Relaxed crystal structures

Ba3Ni2TaO9 (Cm), relaxed in r2SCAN+U:
{"group": "Cm", "cell": {"a": 10.051, "b": 5.693, "c": 7.982, "beta": 116.1}, "sites": [["Ba", "2a", 0, 0, 0], ["Ba", "2a", 0.1988, 0, 0.5957], ["Ba", "2a", 0.4326, 0, 0.2761], ["Ni", "2a", 0.7274, 0, 0.1577], ["Ni", "2a", 0.8393, 0, 0.5031], ["Ta", "2a", 0.5948, 0, 0.7892], ["O", "2a", 0.5205, 0, 0.9942], ["O", "2a", 0.7113, 0, 0.6556], ["O", "2a", 0.9321, 0, 0.3109], ["O", "4b", 0.2138, 0.2832, 0.3262], ["O", "4b", 0.2379, 0.2766, 0.9898], ["O", "4b", 0.4651, 0.2551, 0.6578]]}

Ba4Ni3O9 (P-6m2), relaxed in r2SCAN+U:
{"group": "P-6m2", "cell": {"a": 5.787, "c": 7.956}, "sites": [["Ba", "1a", 0, 0, 0], ["Ba", "1b", 0, 0, 0.5], ["Ba", "2h", "1/3", "2/3", 0.2607], ["Ni", "1e", "2/3", "1/3", 0], ["Ni", "2i", "2/3", "1/3", 0.3424], ["O", "3k", 0.5204, 0.4796, 0.5], ["O", "6n", 0.8113, 0.1887, 0.2023]]}
